Relaxed structures: ScNi6Si6

In ScNi6Si6, one Ni atom in 18 was replaced by Mn, Co or Cu. All runs used one cell of 39 atoms, in which the atoms and the lattice relaxed.

ScNi6Si6 (P-31m), relaxed in r2SCAN:
{"group": "P-31m", "cell": {"a": 4.895, "c": 7.543}, "sites": [["Ni", "6k", 0, 0.4946, 0.25], ["Sc", "1a", 0, 0, 0], ["Si", "2c", "1/3", "2/3", 0], ["Si", "2d", "1/3", "2/3", 0.5], ["Si", "2e", 0, 0, 0.3455]]}

ScNi6Si6 (P-31m), relaxed in PBEsol:
{"group": "P-31m", "cell": {"a": 4.879, "c": 7.541}, "sites": [["Ni", "6k", 0, 0.4972, 0.2497], ["Sc", "1a", 0, 0, 0], ["Si", "2c", "1/3", "2/3", 0], ["Si", "2d", "1/3", "2/3", 0.5], ["Si", "2e", 0, 0, 0.3448]]}

ScNi6Si6 (P-31m), relaxed in HSE06:
{"group": "P-31m", "cell": {"a": 4.904, "c": 7.507}, "sites": [["Ni", "6k", 0, 0.4945, 0.75], ["Sc", "1a", 0, 0, 0], ["Si", "2c", "1/3", "2/3", 0], ["Si", "2d", "1/3", "2/3", 0.5], ["Si", "2e", 0, 0, 0.3455]]}

Mn substituting for Ni in ScNi6Si6 (P-31m), 1 in 18, relaxed in r2SCAN:
39
Lattice="0 8.5356 0 -7.2977 -4.2678 0.0009 -2.4335 -4.2678 7.55" pbc="T T T"
Si -4.858 -2.833 0.006
Sc -4.863 0 0.01
Si -4.858 2.833 0.006
Sc -7.273 4.268 0.024
Sc -2.459 4.268 0.007
Mn -4.865 4.268 1.84
Ni -6.07 -2.073 1.904
Ni -3.666 -2.065 1.901
Ni -7.339 0 1.872
Ni -2.375 0 1.879
Ni -6.07 2.073 1.904
Ni -3.666 2.065 1.901
Ni -1.221 2.142 1.892
Ni -1.221 6.394 1.892
Si -7.191 -4.268 2.625
Si -4.867 0 2.612
Si -2.539 4.268 2.614
Si -4.873 -2.911 3.759
Si -7.325 -1.429 3.777
Si -2.397 -1.403 3.779
Si -7.325 1.429 3.777
Si -2.397 1.403 3.779
Si -4.873 2.911 3.759
Si -4.868 0 4.937
Si -2.411 4.268 4.945
Si -7.327 -4.268 4.957
Ni -3.644 -2.155 5.6
Ni -6.075 -2.129 5.646
Ni -7.306 0 5.614
Ni -6.075 2.129 5.646
Ni -3.644 2.155 5.6
Ni -8.51 -6.397 5.698
Ni -4.863 -4.268 5.744
Ni -8.51 -2.138 5.698
Ni -2.46 0 5.677
Si -4.848 -2.812 7.547
Si -2.459 -1.44 7.544
Si -2.459 1.44 7.544
Si -4.848 2.812 7.547

Mn substituting for Ni in ScNi6Si6 (P-31m), 1 in 18, relaxed in PBEsol:
39
Lattice="0 8.4991 0 -7.2795 -4.2496 0.0013 -2.4279 -4.2496 7.5481" pbc="T T T"
Si -4.846 -2.831 0.006
Sc -4.85 0 0.011
Si -4.846 2.831 0.006
Sc -7.256 4.25 0.024
Sc -2.45 4.25 0.005
Mn -4.855 4.25 1.847
Ni -6.053 -2.062 1.896
Ni -3.655 -2.062 1.895
Ni -7.33 0 1.871
Ni -2.372 0 1.873
Ni -6.053 2.062 1.896
Ni -3.655 2.062 1.895
Ni -1.215 2.127 1.894
Ni -1.215 6.372 1.894
Si -7.188 -4.25 2.618
Si -4.855 0 2.607
Si -2.519 4.25 2.608
Si -4.86 -2.89 3.76
Si -7.301 -1.421 3.776
Si -2.399 -1.399 3.777
Si -7.301 1.421 3.776
Si -2.399 1.399 3.777
Si -4.86 2.89 3.76
Si -4.855 0 4.94
Si -2.407 4.25 4.949
Si -7.305 -4.25 4.962
Ni -6.064 -2.127 5.649
Ni -3.637 -2.141 5.606
Ni -7.282 0 5.619
Ni -6.064 2.127 5.649
Ni -3.637 2.141 5.606
Ni -8.491 -6.375 5.7
Ni -4.847 -4.25 5.738
Ni -8.491 -2.124 5.7
Ni -2.447 0 5.674
Si -4.837 -2.802 7.546
Si -2.453 -1.43 7.542
Si -2.453 1.43 7.542
Si -4.837 2.802 7.546

Mn substituting for Ni in ScNi6Si6 (P-31m), 1 in 18, relaxed in HSE06:
39
Lattice="0 8.5603 0 -7.3175 -4.2801 0 -2.4392 -4.2801 7.5008" pbc="T T T"
Si -4.87 -2.844 0.008
Sc -4.874 0 0.013
Si -4.87 2.844 0.008
Sc -7.295 4.28 0.027
Sc -2.467 4.28 0.013
Mn -4.875 4.28 1.833
Ni -6.089 -2.089 1.891
Ni -3.677 -2.072 1.886
Ni -7.329 0 1.858
Ni -2.396 0 1.872
Ni -6.089 2.089 1.891
Ni -3.677 2.072 1.886
Ni -1.229 2.157 1.87
Ni -1.229 6.404 1.87
Si -7.177 -4.28 2.606
Si -4.881 0 2.597
Si -2.58 4.28 2.601
Si -4.886 -2.919 3.73
Si -4.886 2.919 3.73
Si -7.35 -1.438 3.752
Si -2.394 -1.409 3.754
Si -7.35 1.438 3.752
Si -2.394 1.409 3.754
Si -7.361 -4.28 4.926
Si -4.885 0 4.909
Si -2.401 4.28 4.918
Ni -3.65 -2.167 5.548
Ni -3.65 2.167 5.548
Ni -6.086 -2.13 5.61
Ni -7.33 0 5.56
Ni -2.476 0 5.64
Ni -6.086 2.13 5.61
Ni -8.528 -6.408 5.671
Ni -4.88 -4.28 5.728
Ni -8.528 -2.153 5.671
Si -4.859 -2.819 7.496
Si -2.465 -1.44 7.491
Si -2.465 1.44 7.491
Si -4.859 2.819 7.496

Co substituting for Ni in ScNi6Si6 (P-31m), 1 in 18, relaxed in r2SCAN:
39
Lattice="0 8.4836 0 -7.3352 -4.2418 0.0006 -2.4456 -4.2418 7.5355" pbc="T T T"
Sc -7.332 -4.242 0.008
Sc -4.89 0 0.003
Si -2.434 1.423 0
Si -4.888 2.849 0.011
Si -4.888 5.635 0.011
Si -2.434 7.061 0
Ni -6.114 -2.115 1.893
Ni -3.681 -2.09 1.879
Ni -7.324 0 1.872
Ni -2.421 0 1.889
Ni -6.114 2.115 1.893
Ni -3.681 2.09 1.879
Ni -1.232 2.138 1.887
Co -4.881 4.242 1.88
Ni -1.232 6.346 1.887
Si -7.259 -4.242 2.606
Si -4.891 0 2.604
Si -2.523 4.242 2.6
Si -4.892 -2.864 3.757
Si -7.35 -1.417 3.769
Si -2.426 -1.415 3.769
Si -7.35 1.417 3.769
Si -2.426 1.415 3.769
Si -4.892 2.864 3.757
Si -7.343 -4.242 4.939
Si -4.888 0 4.928
Si -2.44 4.242 4.934
Ni -6.104 -2.108 5.649
Ni -3.662 -2.137 5.619
Ni -7.35 0 5.626
Ni -6.104 2.108 5.649
Ni -3.662 2.137 5.619
Ni -8.55 -6.353 5.679
Ni -4.906 -4.242 5.687
Ni -8.55 -2.13 5.679
Ni -2.46 0 5.652
Si -2.46 -1.421 7.533
Sc -4.895 0 7.533
Si -2.46 1.421 7.533

Co substituting for Ni in ScNi6Si6 (P-31m), 1 in 18, relaxed in PBEsol:
39
Lattice="0 8.4562 0 -7.3105 -4.2281 0.0004 -2.4373 -4.2281 7.5342" pbc="T T T"
Sc -7.307 -4.228 0.008
Sc -4.874 0 0.003
Si -4.871 2.84 0.011
Si -4.871 5.616 0.011
Ni -6.088 -2.096 1.886
Ni -3.663 -2.09 1.876
Ni -7.318 0 1.871
Ni -2.42 0 1.883
Ni -6.088 2.096 1.886
Ni -3.663 2.09 1.876
Ni -1.221 2.119 1.886
Co -4.872 4.228 1.881
Ni -1.221 6.337 1.886
Si -7.245 -4.228 2.6
Si -4.874 0 2.599
Si -2.504 4.228 2.595
Si -4.876 -2.849 3.756
Si -7.323 -1.411 3.768
Si -2.421 -1.409 3.769
Si -7.323 1.411 3.768
Si -2.421 1.409 3.769
Si -4.876 2.849 3.756
Si -7.318 -4.228 4.943
Si -4.872 0 4.932
Si -2.431 4.228 4.938
Ni -3.652 -2.126 5.623
Ni -7.317 0 5.63
Ni -3.652 2.126 5.623
Ni -8.524 -6.339 5.68
Ni -4.884 -4.228 5.685
Ni -8.524 -2.118 5.68
Ni -6.088 -2.107 5.651
Ni -2.445 0 5.652
Ni -6.088 2.107 5.651
Si -4.863 -2.81 7.533
Si -2.452 -1.415 7.531
Sc -4.879 0 7.531
Si -2.452 1.415 7.531
Si -4.863 2.81 7.533

Co substituting for Ni in ScNi6Si6 (P-31m), 1 in 18, relaxed in HSE06:
39
Lattice="0 8.5031 0 -7.3591 -4.2516 0.0008 -2.4538 -4.2516 7.4875" pbc="T T T"
Sc -7.356 -4.252 0.012
Sc -4.905 0 0.005
Si -4.905 2.864 0.012
Si -4.905 5.639 0.012
Ni -7.325 0 1.849
Ni -6.135 -2.13 1.884
Ni -3.692 -2.107 1.856
Ni -2.448 0 1.883
Ni -6.135 2.13 1.884
Ni -3.692 2.107 1.856
Ni -1.237 2.145 1.876
Co -4.899 4.252 1.882
Ni -1.237 6.358 1.876
Si -7.262 -4.252 2.591
Si -4.905 0 2.586
Si -2.556 4.252 2.584
Si -4.907 -2.868 3.733
Si -7.379 -1.418 3.745
Si -2.43 -1.422 3.745
Si -7.379 1.418 3.745
Si -2.43 1.422 3.745
Si -4.907 2.868 3.733
Si -7.371 -4.252 4.911
Si -4.905 0 4.898
Si -2.443 4.252 4.906
Ni -6.124 -2.114 5.612
Ni -3.674 -2.143 5.573
Ni -7.375 0 5.581
Ni -2.468 0 5.611
Ni -6.124 2.114 5.612
Ni -3.674 2.143 5.573
Ni -8.578 -6.368 5.655
Ni -4.921 -4.252 5.661
Ni -8.578 -2.135 5.655
Si -4.891 -2.825 7.485
Si -2.473 -1.423 7.482
Sc -4.913 0 7.485
Si -2.473 1.423 7.482
Si -4.891 2.825 7.485

Cu substituting for Ni in ScNi6Si6 (P-31m), 1 in 18, relaxed in r2SCAN:
39
Lattice="0 8.4994 0 -7.3568 -4.2497 -0.0021 -2.4501 -4.2497 7.5487" pbc="T T T"
Si -7.337 -1.41 0.002
Si -7.337 1.41 0.002
Sc -2.455 4.25 0.012
Ni -6.173 -2.221 1.876
Ni -3.717 -2.077 1.894
Ni -7.269 0 1.9
Ni -2.397 0 1.874
Ni -3.717 2.077 1.894
Ni -6.173 2.221 1.876
Ni -1.262 2.184 1.883
Cu -4.809 4.25 1.9
Ni -1.262 6.315 1.883
Si -7.438 -4.25 2.603
Si -4.898 0 2.603
Si -2.324 4.25 2.617
Si -4.902 -2.746 3.801
Si -7.337 -1.412 3.773
Si -2.475 -1.404 3.772
Si -7.337 1.412 3.773
Si -2.475 1.404 3.772
Si -4.902 2.746 3.801
Si -7.35 -4.25 4.929
Si -4.907 0 4.949
Si -2.462 4.25 4.942
Ni -8.54 -6.29 5.614
Ni -4.983 -4.25 5.589
Ni -8.54 -2.21 5.614
Ni -3.627 -2.201 5.709
Ni -6.087 -2.047 5.667
Ni -7.454 0 5.699
Ni -2.549 0 5.663
Ni -6.087 2.047 5.667
Ni -3.627 2.201 5.709
Si -7.366 -7.039 7.523
Si -4.919 -5.654 7.545
Sc -7.356 -4.25 7.541
Si -4.919 -2.846 7.545
Si -7.366 -1.46 7.523
Sc -2.451 4.25 7.544

Cu substituting for Ni in ScNi6Si6 (P-31m), 1 in 18, relaxed in PBEsol:
39
Lattice="0 8.4679 0 -7.3307 -4.2339 -0.0009 -2.4427 -4.2339 7.5489" pbc="T T T"
Si -7.314 -1.406 0.003
Si -7.314 1.406 0.003
Sc -2.445 4.234 0.009
Ni -6.154 -2.216 1.877
Ni -3.707 -2.065 1.893
Ni -7.238 0 1.898
Ni -2.383 0 1.875
Ni -3.707 2.065 1.893
Ni -6.154 2.216 1.877
Ni -1.26 2.181 1.88
Cu -4.789 4.234 1.888
Ni -1.26 6.287 1.88
Si -7.401 -4.234 2.602
Si -4.881 0 2.6
Si -2.335 4.234 2.611
Si -4.887 -2.759 3.8
Si -7.315 -1.41 3.773
Si -2.461 -1.403 3.772
Si -7.315 1.41 3.773
Si -2.461 1.403 3.772
Si -4.887 2.759 3.8
Si -7.324 -4.234 4.937
Si -2.455 4.234 4.946
Si -4.889 0 4.954
Ni -8.508 -6.263 5.625
Ni -4.973 -4.234 5.613
Ni -8.508 -2.205 5.625
Ni -3.613 -2.197 5.702
Ni -6.063 -2.034 5.669
Ni -7.432 0 5.694
Ni -2.544 0 5.666
Ni -6.063 2.034 5.669
Ni -3.613 2.197 5.702
Si -7.341 -7.016 7.524
Si -4.9 -5.637 7.547
Sc -7.33 -4.234 7.544
Sc -2.445 -4.234 7.544
Si -4.9 -2.831 7.547
Si -7.341 -1.452 7.524

Cu substituting for Ni in ScNi6Si6 (P-31m), 1 in 18, relaxed in HSE06:
39
Lattice="0 8.5259 0 -7.3661 -4.2629 0.0003 -2.4557 -4.2629 7.5166" pbc="T T T"
Si -7.346 -1.41 0.006
Si -7.346 1.41 0.006
Sc -2.46 4.263 0.02
Ni -2.41 0 1.846
Ni -6.175 -2.221 1.852
Ni -3.72 -2.094 1.897
Ni -7.286 0 1.909
Ni -3.72 2.094 1.897
Ni -6.175 2.221 1.852
Ni -1.259 2.182 1.885
Cu -4.83 4.263 1.894
Ni -1.259 6.343 1.885
Si -7.465 -4.263 2.591
Si -4.903 0 2.591
Si -2.307 4.263 2.609
Si -4.91 -2.74 3.793
Si -7.335 -1.416 3.759
Si -2.488 -1.399 3.755
Si -7.335 1.416 3.759
Si -2.488 1.399 3.755
Si -4.91 2.74 3.793
Si -7.353 -4.263 4.905
Si -4.914 0 4.936
Si -2.479 4.263 4.92
Ni -4.976 -4.263 5.539
Ni -8.56 -6.32 5.57
Ni -8.56 -2.206 5.57
Ni -6.104 -2.065 5.646
Ni -2.539 0 5.64
Ni -6.104 2.065 5.646
Ni -3.639 -2.196 5.709
Ni -7.458 0 5.699
Ni -3.639 2.196 5.709
Si -7.377 -7.05 7.485
Si -4.931 -5.674 7.515
Sc -7.368 -4.263 7.504
Si -4.931 -2.852 7.515
Si -7.377 -1.476 7.485
Sc -2.454 4.263 7.508
